Relaxed surfaces of Tb4GaS3 (Pm-3m)

Miller indices refer to the conventional cell with roughly a = 5.6 Å. A slab's termination, or an adsorbate's site, needn't be the most stable one. Unless it was free, the lattice is the bulk crystal's, which may come from another functional.

A (100) slab with H added as an adsorbate (2 Ga, 1 H, 6 S and 8 Tb atoms), relaxed in r2SCAN with the first 8 atoms held:
17
Lattice="5.6352 0 0 0 5.6352 0 0 0 23.8328" pbc="T T F"
S 2.818 0 6.293
S 0 2.818 6.293
Tb 2.818 2.818 6.524
Tb 0 0 6.632
S 0 0 9.258
Tb 2.818 0 9.258
Tb 0 2.818 9.258
Ga 2.818 2.818 9.258
Tb 0.012 0.012 11.992
Tb 2.809 2.809 12.086
S 5.629 2.83 12.063
S 2.83 5.629 12.063
Tb 2.808 0.106 14.764
Tb 0.106 2.808 14.764
S 5.626 5.626 14.796
Ga 2.943 2.943 15.092
H 1.907 1.907 15.909

A (100) slab with H added as an adsorbate (2 Ga, 1 H, 6 S and 8 Tb atoms), relaxed in r2SCAN with the first 8 atoms held:
17
Lattice="5.6352 0 0 0 5.6352 0 0 0 23.8328" pbc="T T F"
S 2.818 0 6.293
S 0 2.818 6.293
Tb 2.818 2.818 6.524
Tb 0 0 6.632
S 0 0 9.258
Tb 2.818 0 9.258
Tb 0 2.818 9.258
Ga 2.818 2.818 9.258
Tb 5.617 0 11.994
S 2.798 0 12.053
S 0.014 2.818 12.051
Tb 2.839 2.818 12.099
Tb 2.789 0 14.742
S 5.587 0 14.827
Tb 5.552 2.818 14.751
Ga 2.705 2.818 15.035
H 3.866 2.818 16.206

A (100) slab with H added as an adsorbate (2 Ga, 1 H, 6 S and 8 Tb atoms), relaxed in r2SCAN with the first 8 atoms held:
17
Lattice="5.6352 0 0 0 5.6352 0 0 0 23.8328" pbc="T T F"
S 2.818 0 6.293
S 0 2.818 6.293
Tb 2.818 2.818 6.524
Tb 0 0 6.632
S 0 0 9.258
Tb 2.818 0 9.258
Tb 0 2.818 9.258
Ga 2.818 2.818 9.258
Tb 0 0 12.001
S 2.818 0 12.055
S 0 2.818 12.055
Tb 2.818 2.818 12.105
Tb 2.818 0 14.739
Tb 0 2.818 14.739
S 0 0 14.883
Ga 2.818 2.818 14.881
H 2.818 2.818 16.498

A (100) slab with NH2 added as an adsorbate (2 Ga, 2 H, 1 N, 6 S and 8 Tb atoms), relaxed in r2SCAN with the first 8 atoms held:
19
Lattice="5.6352 0 0 0 5.6352 0 0 0 23.8328" pbc="T T F"
Ga 2.818 2.818 6.324
S 0 0 6.457
Tb 2.818 0 6.548
Tb 0 2.818 6.548
Tb 0 0 9.258
S 2.818 0 9.258
S 0 2.818 9.258
Tb 2.818 2.818 9.258
Ga 2.841 2.841 12.103
Tb 5.632 2.797 12.064
Tb 2.797 5.632 12.064
S 5.621 5.621 12.067
S 2.587 0.14 14.839
S 0.142 2.586 14.841
Tb 5.435 5.434 14.862
Tb 2.941 2.94 14.969
N 4.28 4.278 16.611
H 4.853 3.696 17.216
H 3.693 4.852 17.212

A (100) slab with NH2 added as an adsorbate (2 Ga, 2 H, 1 N, 6 S and 8 Tb atoms), relaxed in r2SCAN with the first 8 atoms held:
19
Lattice="5.6352 0 0 0 5.6352 0 0 0 23.8328" pbc="T T F"
Ga 2.818 2.818 6.324
S 0 0 6.457
Tb 2.818 0 6.548
Tb 0 2.818 6.548
Tb 0 0 9.258
S 2.818 0 9.258
S 0 2.818 9.258
Tb 2.818 2.818 9.258
Tb 2.817 0 12.075
S 5.634 0 12.088
Ga 2.817 2.818 12.079
Tb 5.634 2.818 12.075
Tb 2.815 2.818 14.819
S 2.815 0 14.894
S 5.633 2.818 14.994
Tb 5.633 0 15.142
N 5.631 0 17.29
H 5.633 0.811 17.897
H 5.633 4.824 17.897

A (100) slab (2 Ga, 6 S and 8 Tb atoms), relaxed in r2SCAN with the first 8 atoms held:
16
Lattice="5.6352 0 0 0 5.6352 0 0 0 23.8328" pbc="T T F"
Ga 2.818 2.818 6.324
S 0 0 6.457
Tb 2.818 0 6.548
Tb 0 2.818 6.548
Tb 0 0 9.258
S 2.818 0 9.258
S 0 2.818 9.258
Tb 2.818 2.818 9.258
S 5.634 5.634 12.001
Ga 2.816 2.816 12.075
Tb 5.633 2.817 12.075
Tb 2.816 5.633 12.075
Tb 5.633 5.632 14.638
Tb 2.815 2.813 14.798
S 5.632 2.814 15.024
S 2.815 5.631 15.021
